Relaxed surfaces of FeMn5N2 (Cmmm)

Miller indices refer to the conventional cell with roughly a = 4.0 Å, b = 11.6 Å, c = 4.0 Å. A slab's termination, or an adsorbate's site, needn't be the most stable one. Unless it was free, the lattice is the bulk crystal's, which may come from another functional.

A (010) slab (2 Fe, 10 Mn and 4 N atoms), relaxed in r2SCAN:
16
Lattice="3.9582 0 0 0 4.02 0 0 0 24.0365" pbc="T T F"
N 1.979 0 7.127
Mn 0 0 7.327
Mn 1.979 2.01 7.32
Mn 1.979 0 9.078
Fe 0 2.01 9.12
Mn 0 0 10.931
Mn 1.979 2.01 10.907
N 1.979 0 11.02
N 1.979 2.01 13.016
Mn 1.979 0 13.129
Mn 0 2.01 13.105
Fe 0 0 14.916
Mn 1.979 2.01 14.958
Mn 1.979 0 16.717
Mn 0 2.01 16.71
N 1.979 2.01 16.909
